Relaxed structures from a DFT study of these cases:
- the (10-10) surface of TaSi2 (P6422)
- the (10-12) surface of TaSi2 (P6422)
- the (11-21) surface of TaSi2 (P6422)
- the (0001) surface of TaSi2 (P6422)
- the (10-11) surface of TaSi2 (P6422)
- the (11-20) surface of TaSi2 (P6422)

They can include metastable forms and reference structures, such as a clean host or a free molecule. Learned potentials proposed many of the starting structures, and made any amorphous part.

A slab (38 Si and 19 Ta atoms), relaxed in rev-vdW-DF2 with the first 9 atoms held:
57
Lattice="8.1494 0 0 -4.2401 7.1506 0 0 0 27" pbc="T T F"
Si 7.398 0.324 12.338
Si 5.984 2.779 12.439
Ta 4.571 5.127 12.389
Ta 1.729 1.025 12.764
Si 0.284 3.462 12.764
Si -1.066 5.739 12.764
Ta 4.917 0.499 13.14
Si 2.059 5.284 13.09
Si 3.535 2.866 13.19
Si 7.098 0.814 5.944
Si 4.313 5.828 5.959
Ta 5.703 3.397 6.144
Si 2.062 0.497 6.324
Ta 0.604 2.785 6.503
Si -0.705 5.193 6.472
Si 1.742 6.656 7.737
Si 4.512 1.934 7.795
Ta 3.21 4.295 7.902
Si -2.459 4.925 8.241
Ta 0.296 0.203 8.286
Si -1.18 2.616 8.267
Si 0.67 4.462 8.511
Si 2.131 2.035 8.615
Ta -0.722 6.81 8.647
Si 4.573 3.469 10.039
Ta 5.987 1.12 10.138
Si 3.146 5.909 10.159
Si 0.356 1.746 10.511
Ta -1.087 4.192 10.522
Si -2.539 6.623 10.508
Si 3.48 1.298 10.839
Ta 2.093 3.652 10.896
Si 0.715 6.018 10.92
Ta -0.75 1.966 14.633
Si -2.165 4.31 14.609
Si -3.59 6.771 14.689
Si 3.105 0.305 15.021
Si 1.756 2.576 15.018
Ta 0.302 5.016 15.007
Si 4.914 2.125 15.37
Ta 3.514 4.485 15.391
Si 2.131 6.853 15.49
Si 0.651 1.158 16.913
Ta -2.17 5.951 16.882
Si -0.778 3.603 17.017
Ta 3.138 1.888 17.243
Si 1.729 4.341 17.262
Si 0.317 6.571 17.289
Ta 6.3 1.295 17.627
Si 3.507 6.171 17.734
Si 4.932 3.715 17.792
Ta 0.726 2.857 19.025
Si -0.76 5.16 19.057
Si 2.032 0.478 19.204
Ta 1.651 5.826 19.385
Si 4.424 1.062 19.57
Si 3.251 3.364 19.585

A slab (34 Si and 17 Ta atoms), relaxed in rev-vdW-DF2 with the first 9 atoms held:
51
Lattice="8.1494 0 0 -4.2401 7.1506 0 0 0 26" pbc="T T F"
Si 7.398 0.324 12.013
Si 5.984 2.779 12.113
Ta 4.571 5.127 12.063
Ta 1.729 1.025 12.439
Si 0.284 3.462 12.439
Si -1.066 5.739 12.439
Ta 4.917 0.499 12.815
Si 2.059 5.284 12.764
Si 3.535 2.866 12.865
Si 2.315 0.678 6.195
Si -0.751 4.833 6.217
Ta 0.886 2.801 6.268
Si 4.511 2.014 7.524
Si 1.779 6.595 7.531
Ta 3.099 4.255 7.672
Si -1.136 2.584 7.793
Si -2.587 5.042 7.784
Ta 0.298 0.253 7.951
Si 0.654 4.474 8.255
Ta -0.694 6.798 8.304
Si 2.172 2.012 8.433
Si 4.584 3.472 9.723
Ta 6.001 1.144 9.781
Si 3.143 5.935 9.849
Si -2.551 6.603 10.147
Si 0.352 1.764 10.176
Ta -1.102 4.182 10.161
Si 3.497 1.285 10.527
Ta 2.116 3.654 10.597
Si 0.713 6.027 10.609
Ta -0.763 1.947 14.281
Si -2.172 4.316 14.268
Si -3.586 6.749 14.351
Si 3.129 0.306 14.73
Si 1.742 2.588 14.701
Ta 0.318 5.024 14.717
Si 4.893 2.14 15.029
Ta 3.485 4.485 15.097
Si 2.122 6.844 15.155
Si 0.651 1.11 16.444
Si -0.78 3.623 16.622
Ta -2.173 5.921 16.574
Ta 3.093 1.911 16.926
Si 1.736 4.287 17.085
Si 0.275 6.739 17.094
Ta 6.388 1.373 17.206
Si 4.968 3.653 17.346
Si 3.437 6.209 17.354
Ta 0.576 2.617 18.61
Si 1.753 0.345 18.682
Si -0.422 5.028 18.661

A slab (36 Si and 18 Ta atoms), relaxed in rev-vdW-DF2 with the first 12 atoms held:
54
Lattice="8.1494 0 0 -4.2401 7.1506 0 0 0 26" pbc="T T F"
Si 0.347 1.745 10.936
Ta -1.098 4.182 10.936
Si -2.542 6.618 10.936
Si 3.472 1.289 11.261
Ta 2.09 3.656 11.311
Si 0.708 6.022 11.362
Si 7.398 0.324 12.764
Ta 4.571 5.127 12.815
Si 5.984 2.779 12.865
Ta 1.729 1.025 13.19
Si 0.284 3.462 13.19
Si -1.066 5.739 13.19
Si 3.112 2.669 6.008
Si 1.792 5.203 6.159
Ta 4.592 0.342 6.257
Si 4.326 5.542 6.305
Si 7.076 1.06 6.355
Ta 5.61 3.245 6.504
Si 2.101 0.437 6.668
Si -0.689 5.133 6.676
Ta 0.705 2.848 6.901
Ta 3.153 4.301 8.343
Si 1.771 6.638 8.261
Si 4.544 1.957 8.404
Ta 0.37 0.18 8.593
Si -2.458 4.9 8.594
Si -1.149 2.608 8.688
Si 0.606 4.464 8.967
Ta -0.742 6.821 9.038
Si 2.11 2.04 9.096
Si 4.575 3.505 10.524
Ta 5.979 1.136 10.588
Si 3.165 5.941 10.59
Ta 4.916 0.506 13.538
Si 2.049 5.28 13.536
Si 3.511 2.874 13.602
Si -2.171 4.335 15.03
Ta -0.757 1.98 15.088
Si -3.576 6.817 15.159
Si 3.134 0.316 15.438
Si 1.751 2.564 15.532
Ta 0.297 4.969 15.534
Si 4.884 2.159 15.722
Ta 3.495 4.504 15.783
Si 2.107 6.837 15.865
Ta -2.206 5.954 17.225
Si 0.698 1.124 17.45
Si -0.759 3.574 17.459
Ta 3.243 1.841 17.622
Si 1.844 4.069 17.821
Si 0.216 6.657 17.772
Ta 6.277 1.342 17.869
Si 3.356 6.131 17.967
Si 4.947 3.757 18.118
